Relaxed point defects in TaSi3Ni12 (Im-3m)

Each is one defect in a periodic cell, named by the atoms that it adds and removes. Nearby atoms may have rearranged, and its site needn't be the most stable one. Unless it was free, the lattice is the bulk crystal's, which may come from another functional.

One interstitial C atom (CNi48Si12Ta4), relaxed in r2SCAN with the lattice free:
65
Lattice="7.0426 7.0426 0.02 7.0426 -0.02 -7.0426 -0.02 7.0426 -7.0426" pbc="T T T"
Ni 8.824 8.821 -14.022
Si 10.58 10.578 -14.001
Ta 14.032 14.03 -14.036
Ni 5.294 5.291 -10.574
Ni 8.769 5.276 -10.565
Si 7.036 7.034 -10.567
Si 10.546 7.017 -10.551
Ni 5.279 8.767 -10.565
Ni 8.766 8.763 -10.56
Si 7.02 10.544 -10.551
Ta 10.55 10.547 -10.554
Si 13.997 10.578 -10.585
Si 10.58 13.994 -10.585
Ni 5.279 3.514 -8.779
Ni 8.759 3.563 -8.763
Ni 3.517 5.277 -8.779
Ni 7.024 5.258 -8.832
Ni 10.561 5.276 -8.773
Ni 5.261 7.021 -8.832
Ni 8.817 7.024 -8.821
Ni 3.565 8.756 -8.763
Ni 7.027 8.815 -8.821
Ni 10.556 8.763 -8.77
Ni 14.018 8.821 -8.828
Ni 5.279 10.558 -8.773
Ni 8.766 10.553 -8.77
Ni 8.824 14.015 -8.828
Ni 5.261 1.768 -7.046
Si 7.002 3.583 -7.007
Ni 5.246 5.244 -7.037
Ni 1.771 5.259 -7.046
Ni 8.828 5.258 -7.028
Si 3.586 7 -7.007
Ta 7.033 7.03 -7.037
Si 10.563 7.034 -7.041
Ni 5.261 8.825 -7.028
Ni 8.817 8.815 -7.031
Si 10.546 10.544 -7.024
Si 7.036 10.56 -7.041
Ni 5.263 -0.011 -5.268
Ni 7.042 1.768 -5.266
Ni 5.297 3.503 -5.301
Ni 8.775 3.514 -5.284
Ni 7.033 5.244 -5.251
Ni -0.008 5.261 -5.268
Ni 3.506 5.294 -5.301
Ni 10.57 5.291 -5.298
Ni 1.771 7.039 -5.266
Ni 5.246 7.03 -5.251
Ni 8.828 7.021 -5.265
Ni 3.517 8.772 -5.284
Ni 7.024 8.825 -5.265
Ni 10.561 8.767 -5.283
Ni 5.294 10.568 -5.298
Ni 8.769 10.558 -5.283
Ta 3.551 3.548 -3.555
Si 7.002 7 -3.59
Ni 8.759 8.756 -3.569
Ni 5.297 5.294 -3.51
Ni 8.775 5.277 -3.521
Ni 5.279 8.772 -3.521
C 1.759 1.756 -1.763
Ni 7.042 5.259 -1.775
Ni 5.261 7.039 -1.775
Ni 5.263 5.261 0.004
